Relaxed structures: Pm-3m YMg(111) on P63/mmc CaIn2P2(0001)

4 cells of YMg(111) on 7 of CaIn2P2(0001), with [01-1] along [5-4-10]; the film is strained by −0.7% and −0.7% in the plane and +0.3% along its normal. The learned potential PET-MAD placed the film on the substrate, for up to three pairs of terminations. DFT then relaxed up to 6 Å on each side of the interface, with the rest of the substrate held and the rest of the film rigid, and the same atoms of each slab alone.

The interface (21 Ca, 42 In, 24 Mg, 42 P and 24 Y atoms), relaxed in r2SCAN+rVV10:
153
Lattice="-2.0178 10.4848 0 -8.0712 -6.9899 0 0 0 50.4" pbc="T T F"
In -8.072 -2.331 6.825
In -4.036 -2.331 6.825
In -6.054 1.164 6.825
In -2.018 1.164 6.825
In -8.072 4.659 6.825
In -4.036 4.659 6.825
In -2.018 8.154 6.825
P -8.07 -4.658 8.081
P -6.053 -1.163 8.081
P -2.017 -1.163 8.081
P -8.07 2.332 8.081
P -4.035 2.332 8.081
P -6.053 5.827 8.081
P -2.017 5.827 8.081
Ca -8.069 -6.987 9.809
Ca -6.052 -3.492 9.809
Ca -8.069 0.003 9.809
Ca -4.034 0.003 9.809
Ca -6.052 3.498 9.809
Ca -2.016 3.498 9.809
Ca -4.034 6.993 9.809
P -8.071 -2.33 11.626
P -4.036 -2.33 11.626
P -6.053 1.165 11.626
P -2.018 1.165 11.626
P -8.071 4.66 11.626
P -4.036 4.66 11.626
P -2.018 8.155 11.626
In -8.071 -4.66 12.803
In -6.053 -1.165 12.803
In -2.018 -1.165 12.803
In -8.071 2.33 12.803
In -4.036 2.33 12.803
In -6.053 5.825 12.803
In -2.018 5.825 12.803
In -8.071 -4.66 15.583
In -6.053 -1.165 15.583
In -2.018 -1.165 15.583
In -8.071 2.33 15.583
In -4.036 2.33 15.583
In -6.053 5.825 15.583
In -2.018 5.825 15.583
P -8.071 -2.33 16.76
P -4.036 -2.33 16.76
P -6.053 1.165 16.76
P -2.018 1.165 16.76
P -8.071 4.66 16.76
P -4.036 4.66 16.76
P -2.018 8.155 16.76
Ca -6.053 -3.495 18.548
Ca -8.071 0 18.548
Ca -4.036 0 18.548
Ca 0 0 18.548
Ca -6.053 3.495 18.548
Ca -2.018 3.495 18.548
Ca -4.036 6.99 18.548
P -8.071 -4.66 20.337
P -6.053 -1.165 20.337
P -2.018 -1.165 20.337
P -8.071 2.33 20.337
P -4.036 2.33 20.337
P -6.053 5.825 20.337
P -2.018 5.825 20.337
In -8.071 -2.33 21.514
In -4.036 -2.33 21.514
In -6.053 1.165 21.514
In -2.018 1.165 21.514
In -8.071 4.66 21.514
In -4.036 4.66 21.514
In -2.018 8.155 21.514
In -8.071 -2.33 24.294
In -4.036 -2.33 24.294
In -6.053 1.165 24.294
In -2.018 1.165 24.294
In -8.071 4.66 24.294
In -4.036 4.66 24.294
In -2.018 8.155 24.294
P -8.071 -4.66 25.471
P -6.053 -1.165 25.471
P -2.018 -1.165 25.471
P -8.071 2.33 25.471
P -4.036 2.33 25.471
P -6.053 5.825 25.471
P -2.018 5.825 25.471
Ca -4.049 6.99 27.14
Ca -8.08 -0.005 27.242
Ca -3.985 -0.043 27.177
Ca -8.069 -6.95 27.338
Ca -6.054 -3.51 27.288
Ca -6.091 3.486 27.26
Ca -2.053 3.503 27.266
P -5.907 1.009 28.918
P -4.081 4.742 28.928
P -8.187 -2.321 28.96
P -4.08 -2.401 29.076
P -8.082 4.711 29.061
P -2.087 1.18 29.172
P -1.856 8.296 29.225
In -7.682 2.479 30.316
In -4.142 2.61 30.264
In -3.999 7.405 30.342
Y -8.003 -4.44 30.578
In -7.177 -0.555 30.568
Y -3.987 -0.273 30.849
In -2.091 4.866 30.924
Y -6.028 5.154 30.861
In -0.929 -0.261 31.013
In -5.469 -2.778 31.396
Y -1.562 7.796 32.07
Mg -3.143 2.262 32.935
Mg -8.622 3.918 32.883
Mg -4.747 7.472 33.075
Mg -7.474 -1.451 33.18
Y -6.41 1.718 33.486
Y -2.504 5.136 34.045
Y -5.548 -3.844 34.125
Y -1.37 -0.215 34.069
Mg -4.53 -0.789 34.787
Mg -8.562 -4.241 34.945
Mg -5.453 4.463 34.909
Mg -9.368 0.997 35.164
Y -3.502 2.135 36.146
Y -8.48 3.866 36.137
Y -7.485 -1.319 36.221
Y -4.424 7.41 36.198
Mg -5.47 -3.665 37.268
Mg -1.435 -0.171 37.268
Mg -6.479 1.577 37.268
Mg -2.444 5.072 37.268
Y -8.497 -4.248 38.369
Y -4.462 -0.753 38.369
Y -9.506 0.994 38.369
Y -5.47 4.489 38.369
Mg -7.487 -1.333 39.379
Mg -3.451 2.162 39.379
Mg -8.496 3.909 39.379
Mg -4.46 7.404 39.379
Y -5.47 -3.667 40.556
Y -1.434 -0.173 40.556
Y -6.479 1.575 40.556
Y -2.443 5.07 40.556
Mg -8.495 -4.25 41.794
Mg -4.46 -0.755 41.794
Mg -9.504 0.993 41.794
Mg -5.469 4.487 41.794
Y -7.486 -1.341 42.565
Y -3.45 2.154 42.565
Y -8.495 3.902 42.565
Y -4.459 7.397 42.565
Mg -5.469 -3.671 43.608
Mg -1.433 -0.176 43.608
Mg -6.478 1.572 43.608
Mg -2.442 5.067 43.608

The strained slab of Pm-3m YMg(111) alone (24 Mg and 24 Y atoms), relaxed in r2SCAN+rVV10:
48
Lattice="-2.0178 10.4848 0 -8.0712 -6.9899 0 0 0 25.6" pbc="T T F"
Y -8.538 -4.302 6.921
Y -4.502 -0.807 6.921
Y -9.547 0.94 6.921
Y -5.511 4.435 6.921
Mg -7.525 -1.379 7.931
Mg -3.489 2.116 7.931
Mg -8.534 3.863 7.931
Mg -4.498 7.358 7.931
Y -5.507 -3.711 8.979
Y -1.472 -0.216 8.979
Y -6.516 1.531 8.979
Y -2.481 5.026 8.979
Mg -8.534 -4.296 10.13
Mg -4.498 -0.801 10.13
Mg -9.543 0.946 10.13
Mg -5.507 4.441 10.13
Y -7.521 -1.373 11.204
Y -3.485 2.122 11.204
Y -8.53 3.869 11.204
Y -4.494 7.364 11.204
Mg -5.501 -3.7 12.316
Mg -1.466 -0.205 12.316
Mg -6.51 1.543 12.316
Mg -2.474 5.038 12.316
Y -8.528 -4.282 13.418
Y -4.492 -0.787 13.418
Y -9.537 0.96 13.418
Y -5.501 4.455 13.418
Mg -7.518 -1.367 14.427
Mg -3.482 2.128 14.427
Mg -8.527 3.875 14.427
Mg -4.491 7.37 14.427
Y -5.501 -3.702 15.604
Y -1.465 -0.207 15.604
Y -6.51 1.541 15.604
Y -2.474 5.036 15.604
Mg -8.526 -4.284 16.843
Mg -4.491 -0.789 16.843
Mg -9.535 0.958 16.843
Mg -5.5 4.453 16.843
Y -7.517 -1.375 17.614
Y -3.481 2.12 17.614
Y -8.525 3.868 17.614
Y -4.49 7.362 17.614
Mg -5.5 -3.705 18.656
Mg -1.464 -0.21 18.656
Mg -6.509 1.537 18.656
Mg -2.473 5.032 18.656

The interface (21 Ca, 42 In, 24 Mg, 42 P and 24 Y atoms), relaxed in r2SCAN+rVV10:
153
Lattice="-2.0178 10.4848 0 -8.0712 -6.9899 0 0 0 50.4" pbc="T T F"
In -8.072 -2.331 6.657
In -4.036 -2.331 6.657
In -6.054 1.164 6.657
In -2.018 1.164 6.657
In -8.072 4.659 6.657
In -4.036 4.659 6.657
In -2.018 8.154 6.657
P -8.07 -4.658 7.914
P -6.053 -1.163 7.914
P -2.017 -1.163 7.914
P -8.07 2.332 7.914
P -4.035 2.332 7.914
P -6.053 5.827 7.914
P -2.017 5.827 7.914
Ca -8.069 -6.987 9.642
Ca -6.052 -3.492 9.642
Ca -8.069 0.003 9.642
Ca -4.034 0.003 9.642
Ca -6.052 3.498 9.642
Ca -2.016 3.498 9.642
Ca -4.034 6.993 9.642
P -8.071 -2.33 11.459
P -4.036 -2.33 11.459
P -6.053 1.165 11.459
P -2.018 1.165 11.459
P -8.071 4.66 11.459
P -4.036 4.66 11.459
P -2.018 8.155 11.459
In -8.071 -4.66 12.636
In -6.053 -1.165 12.636
In -2.018 -1.165 12.636
In -8.071 2.33 12.636
In -4.036 2.33 12.636
In -6.053 5.825 12.636
In -2.018 5.825 12.636
In -8.071 -4.66 15.416
In -6.053 -1.165 15.416
In -2.018 -1.165 15.416
In -8.071 2.33 15.416
In -4.036 2.33 15.416
In -6.053 5.825 15.416
In -2.018 5.825 15.416
P -8.071 -2.33 16.592
P -4.036 -2.33 16.592
P -6.053 1.165 16.592
P -2.018 1.165 16.592
P -8.071 4.66 16.592
P -4.036 4.66 16.592
P -2.018 8.155 16.592
Ca -6.053 -3.495 18.381
Ca -8.071 0 18.381
Ca -4.036 0 18.381
Ca 0 0 18.381
Ca -6.053 3.495 18.381
Ca -2.018 3.495 18.381
Ca -4.036 6.99 18.381
P -8.071 -4.66 20.17
P -6.053 -1.165 20.17
P -2.018 -1.165 20.17
P -8.071 2.33 20.17
P -4.036 2.33 20.17
P -6.053 5.825 20.17
P -2.018 5.825 20.17
In -8.071 -2.33 21.347
In -4.036 -2.33 21.347
In -6.053 1.165 21.347
In -2.018 1.165 21.347
In -8.071 4.66 21.347
In -4.036 4.66 21.347
In -2.018 8.155 21.347
In -8.071 -2.33 24.127
In -4.036 -2.33 24.127
In -6.053 1.165 24.127
In -2.018 1.165 24.127
In -8.071 4.66 24.127
In -4.036 4.66 24.127
In -2.018 8.155 24.127
P -8.071 -4.66 25.303
P -6.053 -1.165 25.303
P -2.018 -1.165 25.303
P -8.071 2.33 25.303
P -4.036 2.33 25.303
P -6.053 5.825 25.303
P -2.018 5.825 25.303
Ca 0 0.001 27.023
Ca -6.014 -3.45 27.06
Ca -8.059 -0.023 27.101
Ca -4.072 -0.009 27.139
Ca -6.061 3.472 27.077
Ca -1.993 3.492 27.054
Ca -4.069 6.999 27.107
P -8.07 4.771 28.68
P -7.98 -2.413 28.839
P -2.018 1.171 28.758
P -4.058 4.62 28.844
P -2.021 8.114 28.757
P -4.008 -2.281 29.096
P -6.16 1.159 29.07
In -1.943 5.637 29.941
In -3.994 2.287 30.026
In -8.253 2.625 29.964
In -1.869 -1.055 30.086
In -6.109 5.717 30.137
In -8.158 -4.739 30.152
In -6.113 -1.269 30.401
Mg -1.721 7.826 31.561
Y -6.319 1.496 32.034
Mg -3.821 4.56 32.103
Mg -6.212 -4.178 32.222
Mg -3.125 0.701 32.317
Y -3.395 -2.659 32.361
Y -8.509 -1.783 32.801
Y -9.892 3.624 32.932
Mg -6.672 4.305 34
Mg -5.615 -0.997 34.093
Mg -1.704 2.531 34.138
Mg -2.762 7.558 34.23
Y -7.858 1.278 35.131
Y -2.616 -0.417 35.24
Y -6.719 -3.951 35.302
Y -3.682 4.759 35.299
Mg -4.753 1.85 35.991
Mg -5.694 7.132 36.009
Mg -8.772 -1.617 36.212
Mg -9.747 3.62 36.286
Y -5.728 -1.042 37.379
Y -1.692 2.453 37.379
Y -6.737 4.2 37.379
Y -2.701 7.695 37.379
Mg -6.737 -3.955 38.481
Mg -2.701 -0.46 38.481
Mg -7.746 1.288 38.481
Mg -3.71 4.783 38.481
Y -8.759 -1.626 39.553
Y -4.724 1.869 39.553
Y -9.768 3.617 39.553
Y -5.733 7.111 39.553
Mg -5.729 -1.042 40.659
Mg -1.694 2.453 40.659
Mg -6.738 4.2 40.659
Mg -2.703 7.695 40.659
Y -6.737 -3.956 41.809
Y -2.701 -0.461 41.809
Y -7.745 1.286 41.809
Y -3.71 4.781 41.809
Mg -8.753 -1.625 42.831
Mg -4.717 1.87 42.831
Mg -9.762 3.617 42.831
Mg -5.726 7.112 42.831
Y -5.731 -1.046 43.831
Y -1.695 2.449 43.831
Y -6.739 4.197 43.831
Y -2.704 7.692 43.831

The strained slab of Pm-3m YMg(111) alone (24 Mg and 24 Y atoms), relaxed in r2SCAN+rVV10:
48
Lattice="-2.0178 10.4848 0 -8.0712 -6.9899 0 0 0 25.6" pbc="T T F"
Mg -2.789 7.693 6.545
Mg -2.636 -0.364 7.23
Mg -3.624 4.726 7.22
Mg -6.766 -3.951 7.36
Y -8.729 -1.322 8.259
Y -4.938 1.846 8.309
Y -9.626 3.377 8.251
Y -5.604 7.145 8.261
Mg -1.675 2.462 8.822
Mg -5.66 -1.144 9.255
Mg -6.712 4.333 9.254
Mg -2.753 7.696 9.514
Y -6.827 -3.952 10.369
Y -2.699 -0.33 10.374
Y -3.656 4.69 10.364
Y -7.704 1.307 10.46
Mg -5.715 7.129 11.448
Mg -8.768 -1.579 11.509
Mg -9.76 3.598 11.51
Mg -4.728 1.883 11.562
Y -5.728 -1.029 12.598
Y -1.692 2.466 12.598
Y -6.737 4.213 12.598
Y -2.701 7.708 12.598
Mg -6.737 -3.942 13.7
Mg -2.701 -0.447 13.7
Mg -7.746 1.301 13.7
Mg -3.71 4.796 13.7
Y -8.76 -1.613 14.772
Y -4.724 1.882 14.772
Y -9.768 3.63 14.772
Y -5.733 7.125 14.772
Mg -5.73 -1.029 15.877
Mg -1.694 2.466 15.877
Mg -6.739 4.213 15.877
Mg -2.703 7.708 15.877
Y -6.737 -3.943 17.027
Y -2.701 -0.448 17.027
Y -7.746 1.3 17.027
Y -3.71 4.795 17.027
Mg -8.753 -1.612 18.049
Mg -4.717 1.883 18.049
Mg -9.762 3.63 18.049
Mg -5.726 7.125 18.049
Y -5.731 -1.032 19.05
Y -1.695 2.462 19.05
Y -6.74 4.21 19.05
Y -2.704 7.705 19.05
